Relaxed structures: amorphous SiO2/HfO2 with an oxide layer of 50% Tc and 50% Y

Each slab has the added oxide between SiO2 below and HfO2 above. Learned potentials melted, quenched and relaxed it. DFT then relaxed only its middle, for up to 12 steps.

A slab (Hf24O116Si24Tc4Y4), relaxed in r2SCAN:
172
Lattice="10.5 0 0 0 10.5 0 0 0 31" pbc="T T F"
O 3.696 0.195 5.349
O 1.957 2.213 5.386
O 0.95 10.071 5.435
O 6.264 9.827 5.549
O 7.103 7.134 5.722
O 8.821 9.131 5.732
Si 2.177 0.62 5.809
O 6.562 4.452 5.817
O 9.173 5.46 5.812
O 1.336 4.87 5.903
O 0.394 7.495 6.064
Si 5.102 0.3 6.205
O 3.919 3.954 6.161
Si 7.304 8.705 6.177
Si 10.387 9.056 6.22
O 5.554 1.892 6.325
Si 2.313 3.588 6.253
Si 7.601 5.665 6.259
Si 0.138 5.901 6.413
Si 5.445 3.518 6.619
O 2.238 0.575 7.417
O 4.855 10.169 7.689
O 2.057 3.175 7.8
O 6.982 8.707 7.79
O 10.259 9.547 7.762
O 7.612 5.646 7.881
O 0.058 5.784 8.028
O 5.776 3.847 8.209
Si 1.889 1.726 8.485
O 4.657 7.613 8.594
Si 5.565 8.991 8.555
O 0.335 1.472 8.881
Si 6.919 4.729 9.013
O 2.085 7.008 9.028
Si 10.296 10.442 9.091
Si 0.855 6.033 9.403
O 2.97 1.518 9.642
O 7.933 3.683 9.721
Si 3.576 7.087 9.706
O 8.858 0.077 9.839
O 5.815 9.484 10.071
O 0.867 9.781 10.128
O 3.877 5.531 10.207
O 6.476 5.776 10.191
O 1.443 4.751 10.255
O 10.211 6.67 10.402
O 3.534 8.029 10.98
Si 3.347 1.599 11.201
Si 2.831 4.713 11.161
Si 8.212 3.535 11.313
Si 8.65 0.469 11.408
O 4.806 0.946 11.501
O 3.285 3.187 11.544
Si 5.716 10.075 11.579
O 8.406 2.022 11.678
O 9.526 4.412 11.706
Si 1.003 10.168 11.692
Si 6.685 5.77 11.804
Si 9.626 6.022 11.752
O 2.173 0.752 11.983
O 7.336 10.226 11.988
O 8.126 6.625 12.094
O 10.027 0.133 12.192
O 6.989 4.207 12.155
O 1.304 8.815 12.528
O 2.681 5.501 12.565
O 5.713 6.514 12.805
O 5.283 9.154 12.813
O 0.104 6.393 12.985
Y 3.697 7.579 13.02
Si 0.509 7.894 13.614
Y 7.176 8.132 13.912
O 9.614 8.4 14.205
O 1.768 7.46 14.527
O 4.973 2.456 14.598
Y 1.568 5.202 14.572
O 3.756 4.963 15.166
O 4.894 7.889 15.164
O 7.312 10.051 15.174
O 0.433 10.305 15.634
O 0.558 3.708 15.689
Tc 4.928 3.752 15.71
O 7.694 7.086 15.725
O 6.562 4.436 15.836
O 0.099 6.098 16.288
O 3.128 10.236 16.283
O 8.284 1.905 16.424
Y 9.698 8.065 16.459
Tc 7.475 0.401 16.699
Tc 4.482 7.571 16.833
Si 0.056 4.583 16.945
Tc 1.575 10.477 16.896
O 2.846 7.28 16.978
O 4.396 3.175 17.189
O 5.967 0.703 17.351
Hf 7.477 5.796 17.352
O 5.323 6.155 17.384
O 1.443 1.485 17.63
O 9.023 4.375 17.582
O 8.506 9.834 17.686
O 5.044 8.809 17.877
O 1.052 9.162 17.992
O 8.545 7.264 18.136
O 1.055 4.442 18.185
O 7.031 4.943 19.145
O 7.045 2.152 19.524
Hf 8.421 3.463 19.513
O 3.133 2.312 19.668
O 10.229 2.407 19.681
O 6.535 7.432 19.729
O 3.271 9.986 19.675
Hf 1.545 3.346 19.755
O 10.458 7.442 19.761
O 3.251 7.485 19.806
Hf 8.446 8.511 19.777
Hf 1.572 8.802 20.113
O 6.947 9.87 20.142
Hf 5.003 8.852 20.155
O 9.812 9.932 20.241
O 1.587 5.036 20.911
O 8.774 4.865 20.966
O 4.934 5.06 20.997
Hf 6.683 5.958 21.018
Hf 3.294 1.006 21.162
Hf 6.579 1.119 21.208
Hf 10.32 1.044 21.264
Hf 3.348 6.154 21.28
Hf 10.323 6.192 21.256
O 1.525 10.32 21.424
O 4.946 10.286 21.518
O 8.514 7.45 21.578
O 8.486 1.984 21.687
O 4.999 2.242 21.737
O 1.462 2.325 21.679
O 4.988 7.523 21.74
O 1.516 7.508 21.761
O 6.756 6.311 23.348
O 3.247 1.061 23.351
O 6.751 1.061 23.351
O 10.25 1.061 23.352
O 3.254 6.312 23.351
O 10.252 6.31 23.35
O 6.757 3.59 23.548
O 10.255 3.589 23.549
O 3.254 8.84 23.545
O 6.753 8.839 23.543
O 10.254 8.839 23.546
O 3.255 3.588 23.551
Hf 1.503 2.477 23.837
Hf 5.007 2.479 23.836
Hf 8.504 2.476 23.837
Hf 1.504 7.728 23.833
Hf 5.003 7.727 23.831
Hf 8.504 7.727 23.83
Hf 3.255 5.063 24.938
Hf 6.757 5.066 24.936
Hf 10.254 5.063 24.937
Hf 3.253 10.314 24.936
Hf 6.752 10.312 24.935
Hf 10.252 10.313 24.936
O 1.501 1.109 25.31
O 5.001 1.11 25.308
O 8.502 1.11 25.312
O 1.505 6.358 25.306
O 5.007 6.359 25.305
O 8.504 6.362 25.308
O 1.504 3.917 25.365
O 5.008 3.919 25.362
O 8.505 3.92 25.362
O 1.503 9.168 25.358
O 5.004 9.167 25.359
O 8.501 9.168 25.355

A slab (Hf24O116Si24Tc4Y4), relaxed in r2SCAN:
172
Lattice="10.5 0 0 0 10.5 0 0 0 31" pbc="T T F"
O 8.274 3.358 5.3
O 6.327 1.685 5.381
O 5.627 4.313 5.615
O 10.084 5.055 5.709
O 4.597 10.316 5.741
O 1.891 0.118 5.84
Si 6.782 3.162 5.872
O 0.167 2.249 6.015
O 9.786 10.264 6.141
Si 9.652 3.538 6.156
O 1.067 7.062 6.162
O 9.02 7.674 6.182
O 7.184 9.766 6.244
Si 5.993 0.391 6.309
O 3.271 8.268 6.381
Si 0.534 0.724 6.544
O 3.303 5.57 6.457
Si 10.114 6.482 6.52
Si 3.222 9.884 6.462
Si 8.67 9.215 6.672
Si 4.653 4.762 6.881
Si 2.508 6.942 6.874
O 6.888 3.154 7.5
O 4.352 3.371 7.718
O 9.363 3.619 7.739
O 5.704 0.952 7.833
O 5.41 5.811 7.847
O 3.261 10.345 8.014
O 9.987 6.098 8.112
O 0.81 0.624 8.173
Si 5.638 2.513 8.306
O 8.748 9.251 8.294
O 2.224 7.022 8.466
Si 9.175 4.836 8.778
O 6.569 7.898 8.791
O 7.698 5.417 9.042
Si 6.348 6.304 9.047
Si 2.168 0.381 9.063
O 2.465 1.904 9.494
Si 7.686 8.908 9.451
O 1.807 4.544 9.579
Si 1.961 6.16 9.85
O 6.054 2.408 9.865
O 7.206 10.382 9.932
O 9.618 4.266 10.195
Si 2.233 3.199 10.432
O 4.761 0.295 10.516
O 5.713 6.311 10.539
O 2.233 9.977 10.453
Si 6.225 0.944 10.589
O 8.343 8.182 10.71
O 3.21 6.332 10.822
O 0.731 6.702 10.777
O 3.532 3.395 11.28
O 0.869 2.728 11.385
Si 3.675 9.997 11.376
Si 4.535 6.863 11.513
Si 10.044 3.702 11.621
O 4.302 8.526 11.68
O 6.674 1.271 12.126
Si 8.724 8.685 12.234
O 9.615 10.033 12.156
O 8.836 2.851 12.277
Si 0.349 6.484 12.367
Y 0.943 0.433 12.597
O 3.285 0.463 12.593
O 10.447 4.918 12.573
O 9.632 7.434 12.786
Si 7.437 2.457 12.989
O 4.839 6.414 13.012
Y 4.279 2.575 13.084
O 7.38 8.799 13.107
O 6.297 3.464 13.37
O 1.584 6.766 13.39
O 1.465 9.38 13.858
O 3.2 4.041 13.977
Y 5.799 8.04 14.26
O 0.272 1.805 14.403
O 7.952 1.788 14.472
Si 1.855 7.97 14.499
Hf 3.837 5.575 14.876
O 3.414 7.736 14.865
O 4.138 1.542 15.242
Tc 9.444 1.386 15.409
O 7.995 4.709 15.468
O 5.837 6.275 15.5
O 9.54 10.263 15.64
O 0.843 7.689 15.783
O 5.319 9.664 15.771
O 8.463 7.853 16.051
O 4.849 4.318 16.317
O 2.565 5.468 16.364
Tc 4.307 0.385 16.482
Tc 6.714 4.879 16.531
O 9.549 2.123 16.948
Tc 9.912 7.824 16.925
O 2.834 10.186 16.903
O 6.785 3.357 17.364
O 2.796 2.419 17.664
Hf 3.322 4.363 17.749
O 7.115 5.979 17.836
O 10.121 9.207 17.811
O 5.216 0.844 17.902
O 9.884 6.519 17.968
O 2.041 5.396 19.053
O 4.6 5.711 19.063
O 7.78 8.379 19.182
O 8.312 3.424 19.336
O 1.565 8.254 19.281
O 4.69 8.279 19.335
O 4.494 3.134 19.414
Y 6.547 2 19.458
Hf 9.854 2.119 19.543
O 1.03 3.229 19.452
Hf 6.345 7.093 19.452
Hf 2.627 1.939 19.597
O 8.506 0.671 19.673
Hf 3.028 7.036 19.727
O 0.85 0.726 19.842
O 3.228 0.235 20.466
Hf 1.253 9.479 20.74
Hf 8.065 9.522 20.74
O 6.269 0.281 20.806
O 6.578 5.604 20.767
Hf 4.742 4.447 20.916
Hf 1.275 4.635 20.879
O 9.998 5.545 20.923
Hf 8.327 4.532 20.99
Hf 4.738 9.566 20.951
O 2.856 3.09 21.343
O 3.048 5.708 21.306
O 9.92 8.823 21.281
O 9.8 2.907 21.391
O 6.406 3.149 21.36
O 6.402 8.211 21.35
O 2.959 8.327 21.411
O 1.177 4.237 23.018
O 4.679 4.241 23.02
O 8.17 4.241 23.02
O 1.177 9.486 23.014
O 4.678 9.489 23.015
O 8.169 9.49 23.015
O 1.181 1.71 23.209
O 4.682 1.713 23.215
O 8.18 1.714 23.213
O 1.18 6.96 23.211
O 4.68 6.962 23.215
O 8.179 6.963 23.213
Hf 2.93 2.826 23.5
Hf 6.43 2.83 23.504
Hf 9.931 2.826 23.501
Hf 2.932 8.075 23.498
Hf 6.429 8.079 23.501
Hf 9.93 8.074 23.497
Hf 1.18 0.238 24.596
Hf 4.681 0.24 24.6
Hf 8.179 0.241 24.599
Hf 1.18 5.489 24.601
Hf 4.681 5.49 24.605
Hf 8.178 5.491 24.604
O 2.929 1.385 25.027
O 6.431 1.387 25.027
O 9.931 1.386 25.026
O 2.93 4.195 24.974
O 6.428 4.197 24.982
O 9.929 4.195 24.972
O 2.929 6.637 25.028
O 6.431 6.639 25.029
O 9.931 6.637 25.027
O 2.929 9.444 24.969
O 6.428 9.446 24.977
O 9.928 9.445 24.966

A slab (Hf24O116Si24Tc4Y4), relaxed in r2SCAN:
172
Lattice="10.5 0 0 0 10.5 0 0 0 31" pbc="T T F"
O 10.432 10.447 5.167
O 2.629 0.649 5.268
O 0.204 5.222 5.265
O 7.85 9.579 5.29
O 0.784 2.546 5.445
O 2.8 4.302 5.384
O 5.471 4.987 5.496
O 8.093 5.905 5.456
O 6.049 7.687 5.649
O 9.876 7.841 5.618
Si 1.084 0.961 5.748
O 5.212 10.276 5.664
Si 1.238 4.073 5.846
Si 9.383 9.387 5.86
O 4.524 2.376 5.98
Si 6.55 6.152 5.963
Si 9.622 6.257 5.965
Si 6.425 9.243 6.048
Si 4.026 0.804 6.136
Si 4.257 4.004 6.08
O 1.032 0.646 7.336
O 1.184 4.244 7.458
O 9.28 9.691 7.465
O 4.113 4.438 7.637
O 6.723 6.075 7.557
O 9.85 6.064 7.584
O 6.734 9.429 7.65
O 3.598 0.367 7.669
Si 8.024 10.09 8.414
Si 2.177 0.593 8.458
O 7.815 1.216 8.504
Si 0.467 5.274 8.478
O 5.628 2.714 8.783
O 4.358 7.142 8.841
O 1.731 6.257 8.947
Si 5.876 6.451 8.891
O 1.988 9.568 9.041
Si 4.649 3.903 9.113
Si 7.044 2.258 9.459
O 8.034 3.53 9.614
O 1.769 1.551 9.668
O 5.626 5.059 9.667
Si 3.026 6.778 9.749
O 10.327 4.692 9.816
O 6.929 7.242 9.812
O 8.183 9.598 9.898
O 3.758 3.358 10.346
O -0.001 8.558 10.503
Si 1.498 9.118 10.471
Si 9.027 4.23 10.672
O 2.553 7.93 10.839
O 6.824 1.643 10.94
O 3.529 5.77 10.888
Si 9.153 9.258 11.142
Si 7.361 6.828 11.316
O 8.251 5.459 11.415
Y 0.672 1.65 11.558
O 1.869 10.031 11.78
O 9.602 0.072 11.911
O 9.558 3.28 11.858
O 8.317 8.025 11.85
Si 3.707 3.11 11.968
O 5.932 6.541 12.056
Si 4.413 5.992 12.221
O 4.697 1.892 12.4
Si 6.285 1.551 12.46
O 2.246 2.792 12.472
O 4.407 4.44 12.803
O 6.367 10.44 12.9
O 3.655 7.034 13.178
Hf 2.505 8.646 13.19
O 7.015 2.456 13.558
O 0.773 7.934 13.614
Y 8.71 3.895 13.948
O 7.146 8.041 13.88
O 0.124 2.049 14.283
O 4.524 9.283 14.386
Tc 6.27 9.363 14.415
O 1.958 10.387 14.351
O 7.115 5.312 14.474
O 9.78 5.865 14.566
Si 0.112 7.206 14.954
Y 5.148 4.571 15.188
O 7.241 0.076 15.325
Tc 1.139 1.092 15.289
O 3.455 5.594 15.769
Hf 7.83 6.537 15.842
O 9.429 8.034 15.773
O 1.431 7.274 15.923
O 2.445 1.974 15.979
O 8.226 3.092 15.997
O 5.144 2.678 16.234
O 6.455 8.255 16.177
O 0.212 0.199 16.386
Hf 6.842 1.701 16.456
Si 2.776 6.698 16.702
O 6.15 5.53 16.981
O 3.823 7.947 17.019
O 8.88 5.584 17.131
O 5.254 0.288 17.379
O 0.13 2.657 17.624
Hf 3.775 1.842 17.729
Hf 5.431 8.829 17.798
Hf 9.032 3.751 17.888
Y 9.731 9.046 17.85
O 2.257 6.102 18.099
O 7.747 1.942 18.18
O 2.568 3.289 18.387
O 1.446 8.561 18.542
O 2.452 0.728 18.596
O 7.668 9.627 18.579
Hf 6.033 5.433 18.943
O 5.175 2.589 19.071
O 6.318 7.413 19.089
O 10.171 0.294 19.194
Hf 0.971 1.959 19.294
O 7.714 4.436 19.403
O 0.018 4.842 19.473
O 9.487 7.843 19.533
Hf 2.31 4.826 19.606
O 3.92 8.526 19.614
O 4.284 5.153 19.702
Hf 8.385 0.9 19.788
Tc 2.271 8.367 19.997
O 9.497 2.588 20.24
Hf 7.814 8.139 20.325
O 4.88 0.321 20.474
O 1.933 6.769 20.74
Tc 5.323 1.931 20.755
O 1.712 3.102 20.854
Hf 9.226 4.59 20.896
O 1.775 9.74 20.907
O 7.048 2.236 20.96
O 7.783 10.011 21.138
O 7.972 6.318 21.248
O 4.204 2.888 21.557
O 5.722 8.238 22.428
O 0.2 4.867 22.452
O 0.445 1.093 22.719
O 5.634 4.943 22.662
O 0.431 8.107 22.727
O 2.89 8.193 22.717
O 5.702 1.227 22.774
O 2.967 4.731 22.776
O 2.907 1.075 22.862
Hf 2.067 2.938 23.004
Hf 1.86 6.393 23.022
Hf 6.893 9.887 23.01
O 8.162 4.431 23.066
Hf 1.778 9.889 23.086
Hf 7.103 6.257 23.193
O 8.138 8.283 23.237
O 8.213 0.799 23.662
Hf 4.377 8.165 24.131
Hf 7.014 2.736 24.152
Hf 9.741 4.617 24.25
Hf 4.496 4.866 24.285
Hf 9.799 7.958 24.288
Hf 4.429 0.979 24.384
Hf 9.974 1.279 24.383
O 0.737 2.942 24.529
O 3.653 2.943 24.454
O 0.547 6.369 24.592
O 3.233 6.483 24.62
O 5.725 6.695 24.567
O 5.672 9.702 24.579
O 8.607 6.309 24.71
O 3.122 9.826 24.693
O 0.145 9.854 24.736
O 8.824 2.889 25.092
O 6.185 4.222 25.071
O 5.955 1.669 25.391

A slab (Hf24O116Si24Tc4Y4), relaxed in r2SCAN:
172
Lattice="10.5 0 0 0 10.5 0 0 0 31" pbc="T T F"
O 8.019 7.15 5.289
O 6.321 9.27 5.395
O 5.318 6.712 5.541
O 8.17 0.663 5.745
O 4.869 4.063 5.682
O 5.598 1.404 5.916
O 0.346 6.641 5.936
Si 6.573 7.713 5.867
O 3.066 2.214 6.094
Si 6.651 0.181 6.181
O 2.818 5.676 6.188
O 0.367 1.914 6.332
Si 4.449 5.534 6.282
Si 9.285 6.987 6.328
Si 4.62 2.615 6.414
O 8.524 3.012 6.514
Si 9.27 1.555 6.61
O 1.88 10.378 6.66
Si 1.857 1.486 6.891
Si 1.638 6.504 6.938
O 9.398 8.479 6.98
O 8.886 5.684 7.21
O 2.342 7.92 7.258
O 6.735 7.722 7.487
Si 8.494 4.187 7.626
O 6.513 10.289 7.779
O 9.37 0.597 7.933
O 4.791 5.529 7.877
Si 1.972 9.331 7.893
O 4.869 2.918 8.016
Si 9.541 9.507 8.236
O 7.057 4.287 8.327
O 1.124 5.967 8.405
O 2.27 1.735 8.479
Si 6.81 8.898 8.597
O 9.59 3.572 8.654
Si 5.484 4.293 8.671
O 0.569 9.319 8.729
O 3.149 9.835 8.885
O 8.332 9.032 9.206
Si 2.888 0.766 9.612
O 5.874 8.762 9.913
Si 1.47 5.625 9.989
O 4.333 1.304 10.095
Si 9.652 3.795 10.256
O 5.234 4.352 10.256
O 2.677 4.572 10.452
O 0.09 5.067 10.564
O 1.827 0.641 10.799
O 1.829 6.974 10.769
O 10.252 2.463 10.919
O 8.221 4.086 10.957
O 3.56 8.828 11.156
Si 4.026 4.272 11.323
Si 5.148 8.987 11.345
Si 5.101 1.498 11.492
O 6.555 2.157 11.511
Si 2.367 8.004 11.864
O 5.39 10.467 12.009
O 4.109 2.785 12.138
Si 7.546 3.271 12.195
Si 1.545 0.097 12.306
O 1.2 9.013 12.282
O 5.532 7.777 12.382
Si 10.263 2.319 12.548
O 4.302 5.293 12.553
O 0.209 0.8 12.914
O 8.725 2.511 13.027
O 2.802 0.519 13.199
O 0.848 3.316 13.174
O 6.761 4.186 13.218
Si 4.543 6.784 13.224
O 3.025 7.363 13.209
Y 2.496 2.419 14.115
O 5.156 6.543 14.698
Y 5.686 4.317 14.975
O 3.645 3.716 15.636
O 8.878 0.885 15.664
O 6.391 2.115 15.652
O 8.524 7.171 15.676
O 3.248 0.984 15.803
O 1.278 2.929 15.993
Tc 7.429 0.993 16.486
O 4.031 8.906 16.529
Y 5.895 7.573 16.611
O 6.732 9.898 16.572
O 6.348 5.222 16.812
Tc 2.34 3.744 17.096
O 1.979 5.372 17.098
Tc 3.324 10.383 17.105
O 9.331 5.026 17.212
Tc 9.087 6.686 17.215
O 0.048 7.466 17.642
O 1.756 10.174 17.666
O 7.759 1.645 18.042
O 3.962 3.52 18.237
O 4.701 6.821 18.226
O 7.69 7.271 18.195
O 4.342 0.662 18.268
O 1.503 3.134 18.532
Hf 5.406 4.947 18.477
O 6.202 3.423 19.721
O 2.8 8.807 19.863
O 9.593 0.882 20.016
O 9.53 3.377 20.007
O 2.726 6.119 19.998
O 9.456 6.115 19.982
Y 0.848 7.53 20.032
O 9.426 8.688 20.009
O 6.165 0.906 20.11
O 2.574 1.23 20.127
Hf 4.483 2.028 20.094
O 6.138 5.979 20.101
O 6.102 8.582 20.052
Hf 0.694 2.134 20.267
Hf 7.898 2.151 20.311
Hf 4.315 7.532 20.291
Hf 7.856 7.497 20.418
O 4.209 3.718 21.269
O 1.049 3.716 21.44
Hf 9.612 4.836 21.475
Hf 2.612 10.117 21.504
Hf 6.105 4.715 21.636
Hf 2.591 5.011 21.613
Hf 6.1 10.007 21.591
Hf 9.598 10.018 21.552
O 0.906 9.025 21.66
O 7.796 3.631 21.766
O 4.326 8.964 21.843
O 4.394 1.018 21.939
O 7.827 8.908 21.922
O 0.79 1.019 22.003
O 7.889 0.964 21.995
O 0.826 6.191 21.982
O 4.381 6.229 22.027
O 7.83 6.163 22.026
O 2.6 5.077 23.679
O 6.095 5.079 23.681
O 9.605 5.081 23.681
O 2.595 10.329 23.673
O 6.105 10.33 23.674
O 9.6 10.331 23.674
O 2.604 2.357 23.862
O 6.098 2.358 23.867
O 9.601 2.357 23.867
O 2.601 7.603 23.871
O 6.1 7.605 23.869
O 9.598 7.606 23.869
Hf 0.852 1.238 24.154
Hf 4.35 1.239 24.152
Hf 7.85 1.24 24.155
Hf 0.849 6.487 24.164
Hf 4.35 6.486 24.164
Hf 7.849 6.489 24.161
Hf 2.603 3.821 25.26
Hf 6.099 3.822 25.262
Hf 9.603 3.822 25.26
Hf 2.6 9.073 25.258
Hf 6.101 9.074 25.258
Hf 9.6 9.077 25.259
O 0.855 5.115 25.638
O 4.346 5.113 25.637
O 7.85 5.116 25.632
O 0.849 10.367 25.629
O 4.348 10.363 25.62
O 7.852 10.369 25.63
O 0.854 2.672 25.68
O 4.35 2.669 25.687
O 7.85 2.675 25.683
O 0.848 7.925 25.686
O 4.352 7.923 25.69
O 7.849 7.926 25.687

A slab (Hf24O116Si24Tc4Y4), relaxed in r2SCAN:
172
Lattice="10.5 0 0 0 10.5 0 0 0 31" pbc="T T F"
O 5.676 0.878 5.285
O 5.989 3.707 5.417
O 4.788 8.552 5.501
O 7.83 5.786 5.692
O 5.156 6.067 6.047
O -0.001 6.681 6.14
Si 5.198 10.013 6.104
Si 5.959 2.256 6.167
Si 6.423 5.077 6.193
O 2.629 6.923 6.179
Si 4.192 7.309 6.407
Si 8.938 6.659 6.547
O 8.448 8.192 6.54
O 2.158 2.069 6.561
O 1.403 4.589 6.556
O 8.978 0.225 6.775
O 7.445 2.252 6.79
O 3.774 10.405 6.773
Si 1.363 6.176 6.88
O 10.113 2.678 7.083
O 6.44 9.789 7.125
Si 1.163 3.161 7.243
O 4.737 2.256 7.267
Si 8.029 9.513 7.333
Si 3.377 1.341 7.357
Si 8.837 1.728 7.387
O 6.666 4.734 7.787
O 4.245 7.67 8.004
O 8.926 6.031 8.058
O 1.363 6.406 8.507
O 6.693 7.176 8.628
Si 7.486 5.762 8.741
O 1.645 3.34 8.798
O 2.813 1.052 8.854
O 8.263 9.516 8.943
O 8.643 1.626 8.995
Si 5.213 7.354 9.245
Si 2.29 2.238 9.811
Si 8.309 0.31 9.937
O 4.655 6.036 10.085
Si 1.089 6.723 10.081
O 7.679 5.371 10.274
O 0.003 7.88 10.433
O 4.858 8.35 10.513
O 3.444 3.007 10.649
O 6.955 0.757 10.706
O 1.329 1.45 10.849
O 0.674 5.326 10.805
O 2.406 7.282 10.834
Si 3.951 7.105 11.149
O 9.283 10.179 11.082
O 8.258 7.667 11.644
Si 9.589 8.641 11.558
Si 7.932 6.077 11.716
Si 6.487 1.006 12.237
O 4.984 1.597 12.237
Si 3.901 2.778 12.192
O 0.067 3.132 12.224
Si 0.108 4.74 12.2
Si 1.099 1.89 12.397
O 9.114 5.271 12.428
O 6.627 5.793 12.606
O 4.199 6.74 12.693
O 4.537 4.127 12.801
O 6.319 9.925 12.824
O 2.546 2.367 12.989
O 10.215 8.804 13.047
O 7.466 1.785 13.201
Si 5.159 5.539 13.204
O 0.498 0.774 13.353
O 1.022 5.202 13.456
Si 0.064 9.932 14.208
Tc 5.909 9.336 14.479
O 4.27 9.062 14.578
O 5.381 5.653 14.821
O 6.752 7.904 14.824
O 10.291 3.372 14.902
O 8.565 6.126 14.994
Y 8.491 2.012 15.079
O 9.286 10.436 15.099
O 1.211 9.426 15.21
O 4.708 2.218 15.299
O 2.533 4.001 15.348
Tc 0.996 4.633 15.274
O 6.32 0.116 15.53
Tc 7.091 5.618 15.599
O 7.262 3.909 15.651
O 1.043 6.334 15.767
Tc 4.418 1.551 16.81
O 3.647 10.496 16.782
O 0.483 4.385 17.084
O 6.988 6.114 17.202
O 7.488 8.829 17.232
Hf 1.749 9.45 17.154
O 8.325 1.88 17.324
Y 9.034 10.145 17.445
O 0.665 0.615 17.541
O 3.276 2.579 17.619
O 2.779 7.653 17.611
O 0.194 8.27 17.741
O 5.785 1.578 17.848
Hf 1.017 6.258 17.9
Y 0.148 2.632 18.62
Y 6.975 7.829 18.962
O 9.845 6.322 19.07
Hf 7.393 2.563 19.175
O 1.97 4.467 19.231
O 5.17 6.494 19.15
O 8.773 3.945 19.256
O 5.206 9.177 19.372
O 1.921 9.465 19.418
O 5.419 3.646 19.512
Hf 3.689 7.777 19.557
O 8.849 9.152 19.571
O 9.178 1.407 19.715
O 1.763 6.96 19.696
Hf 3.417 3.006 19.78
Hf 0.102 8.155 19.974
O 1.629 1.891 20.056
O 6.866 1.143 20.534
O 3.93 1.21 20.595
O 7.285 6.414 20.699
Hf 5.553 5.308 20.837
Hf 8.957 5.237 20.881
Hf 8.637 0.032 21.024
Hf 2.078 0.184 20.967
Hf 5.37 10.332 20.983
Hf 1.778 5.469 21.09
O 3.706 6.458 21.15
O 7.218 4.002 21.448
O 0.173 4.132 21.444
O 0 6.772 21.441
O 0.142 9.71 21.407
O 3.496 3.992 21.461
O 3.59 9.263 21.458
O 7.081 9.277 21.504
O 1.877 5.234 23.111
O 5.374 5.237 23.111
O 8.868 5.238 23.112
O 1.876 10.484 23.112
O 5.375 10.488 23.113
O 8.868 10.489 23.113
O 1.88 2.708 23.304
O 5.38 2.711 23.309
O 8.88 2.712 23.309
O 1.881 7.959 23.305
O 5.381 7.961 23.309
O 8.879 7.963 23.309
Hf 0.13 3.825 23.596
Hf 3.63 3.826 23.596
Hf 7.129 3.828 23.599
Hf 0.131 9.075 23.596
Hf 3.631 9.075 23.597
Hf 7.129 9.078 23.601
Hf 1.88 1.239 24.696
Hf 5.38 1.24 24.699
Hf 8.879 1.242 24.698
Hf 1.88 6.488 24.694
Hf 5.38 6.488 24.698
Hf 8.879 6.491 24.697
O 0.132 2.387 25.122
O 3.628 2.387 25.123
O 7.131 2.39 25.124
O 0.127 5.196 25.064
O 3.63 5.195 25.067
O 7.125 5.198 25.071
O 0.132 7.636 25.122
O 3.629 7.637 25.123
O 7.131 7.64 25.125
O 0.127 10.446 25.066
O 3.631 10.445 25.069
O 7.125 10.449 25.073
